Relaxed surfaces of NaN3 (R-3m)

Miller indices refer to the conventional cell with roughly a = 3.6 Å, c = 14.9 Å. A slab's termination, or an adsorbate's site, needn't be the most stable one. Unless it was free, the lattice is the bulk crystal's, which may come from another functional.

A (01-12) slab (15 N and 5 Na atoms), relaxed in r2SCAN+rVV10:
20
Lattice="3.5837 0 0 0 5.481 0 0 0 27.1948" pbc="T T F"
N 0 0.761 7.962
N 0 1.916 8.132
Na 1.792 4.667 8.174
N 0 3.08 8.304
N 1.792 4.889 10.657
N 1.792 0.559 10.876
Na 0 3.296 10.852
N 1.792 1.71 11.093
N 0 3.558 13.364
Na 1.792 1.966 13.597
N 0 4.707 13.597
N 0 0.374 13.83
N 1.792 2.222 16.102
Na 0 0.636 16.343
N 1.792 3.373 16.319
N 1.792 4.524 16.538
N 0 0.852 18.891
Na 1.792 4.746 19.02
N 0 2.016 19.063
N 0 3.171 19.233

A (11-20) slab (21 N and 7 Na atoms), relaxed in r2SCAN+rVV10:
28
Lattice="5.481 0 0 -2.3432 5.7479 0 0 0 25.5711" pbc="T T F"
N 0.588 2.231 7.484
N 1.569 2.874 7.486
N 2.55 3.517 7.484
Na 0 0 7.601
Na -1.172 2.874 9.151
N 2.74 0 9.256
N 3.798 0.505 9.254
N -0.66 5.243 9.254
Na 0 0 11.028
N 0.489 2.414 10.997
N 1.569 2.874 10.998
N 2.649 3.333 10.997
N 2.74 0 12.786
N 3.823 0.45 12.786
Na -1.172 2.874 12.786
N -0.686 5.298 12.786
Na 0 0 14.543
N 0.489 2.414 14.574
N 1.569 2.874 14.574
N 2.649 3.333 14.574
N 2.74 0 16.316
N 3.798 0.505 16.317
N -0.66 5.243 16.317
Na -1.172 2.874 16.42
Na 0 0 17.97
N 0.588 2.231 18.087
N 1.569 2.874 18.085
N 2.55 3.517 18.087

A (01-12) slab (21 N and 7 Na atoms), relaxed in r2SCAN+rVV10 with the first 10 atoms held:
28
Lattice="3.5837 0 0 0 5.481 0 0 0 32.9427" pbc="T T F"
Na 1.792 1.966 13.597
N 0 4.707 13.597
N 0 0.304 14.037
N 1.792 2.457 16.032
Na 0 0.795 16.471
N 1.792 3.535 16.471
N 1.792 4.613 16.911
N 0 1.285 18.906
N 0 2.364 19.345
Na 1.792 5.104 19.345
N 0 0.598 7.727
N 0 1.741 7.966
Na 1.792 4.499 8.006
N 0 2.894 8.207
N 1.792 4.793 10.443
Na 0 3.175 10.745
N 1.792 0.432 10.785
N 1.792 1.555 11.127
N 0 3.614 13.17
N 0 3.456 19.773
N 1.792 0.034 21.816
N 1.792 1.157 22.158
Na 0 3.896 22.198
N 1.792 2.277 22.5
N 0 4.176 24.736
Na 1.792 2.571 24.936
N 0 5.33 24.977
N 0 0.991 25.216
